Relaxed crystal structures

LiGaAs2O7 (C2), relaxed in HSE06:
{"group": "C2", "cell": {"a": 6.657, "b": 8.208, "c": 4.713, "beta": 104.29}, "sites": [["Li", "2a", 0, 0, 0], ["Ga", "2a", 0, 0.3754, 0], ["As", "4c", 0.2155, 0.7145, 0.4062], ["O", "2b", 0, 0.7962, 0.5], ["O", "4c", 0.1065, 0.1955, 0.2749], ["O", "4c", 0.1651, 0.5315, 0.2604], ["O", "4c", 0.2503, 0.3571, 0.8315]]}

GaSbO4 (I41md), relaxed in HSE06:
{"group": "I4_1md", "cell": {"a": 6.505, "c": 6.077}, "sites": [["Ga", "4a", 0, 0, 0], ["Sb", "4a", 0, 0, 0.5142], ["O", "8b", 0, 0.3029, 1.0047], ["O", "8b", 0, 0.3082, 0.5093]]}

Ga3AlO6 (R3), relaxed in HSE06:
{"group": "R3", "cell": {"a": 4.925, "c": 13.319}, "sites": [["Al", "3a", 0, 0, 0.354], ["Ga", "3a", 0, 0, 0.1452], ["Ga", "3a", 0, 0, 0.649], ["Ga", "3a", 0, 0, 0.8589], ["O", "9b", 0.3008, 0.0039, 0.2562], ["O", "9b", 0.697, 0.0135, 0.7535]]}

ZnGa2GeO6 (R3), relaxed in HSE06:
{"group": "R3", "cell": {"a": 5.005, "c": 13.301}, "sites": [["Zn", "3a", 0, 0, 0.362], ["Ga", "3a", 0, 0, 0.1408], ["Ge", "3a", 0, 0, 0.6423], ["Ga", "3a", 0, 0, 0.8508], ["O", "9b", 0.3087, -0.0206, 0.2405], ["O", "9b", 0.6991, -0.0244, 0.7409]]}

LiZn2GaO4 (I-42m), relaxed in HSE06:
{"group": "I-42m", "cell": {"a": 4.523, "c": 8.894}, "sites": [["Ga", "2a", 0, 0, 0], ["Li", "2b", 0, 0, 0.5], ["Zn", "4d", 0, 0.5, 0.25], ["O", "8i", 0.2367, 0.2367, 0.1204]]}

MgGa2GeO6 (R3), relaxed in HSE06:
{"group": "R3", "cell": {"a": 4.983, "c": 13.335}, "sites": [["Mg", "3a", 0, 0, 0.357], ["Ga", "3a", 0, 0, 0.1433], ["Ge", "3a", 0, 0, 0.6506], ["Ga", "3a", 0, 0, 0.8572], ["O", "9b", 0.3069, -0.0185, 0.2497], ["O", "9b", 0.7006, -0.0174, 0.7488]]}

GaAsO4 (I41md), relaxed in HSE06:
{"group": "I4_1md", "cell": {"a": 6.272, "c": 5.784}, "sites": [["Ga", "4a", 0, 0, 0], ["As", "4a", 0, 0, 0.5174], ["O", "8b", 0, 0.3074, 0.9888], ["O", "8b", 0, 0.3098, 0.5223]]}

Ga3O3(AsO4) (R3m), relaxed in HSE06:
{"group": "R3m", "cell": {"a": 8.03, "c": 6.85}, "sites": [["Ga", "9b", 0.1282, 0.8718, 0.405], ["As", "3a", 0, 0, -0.0062], ["O", "3a", 0, 0, 0.2446], ["O", "9b", 0.8732, 0.1268, 0.513], ["O", "9b", 0.8843, 0.1157, 0.9409]]}
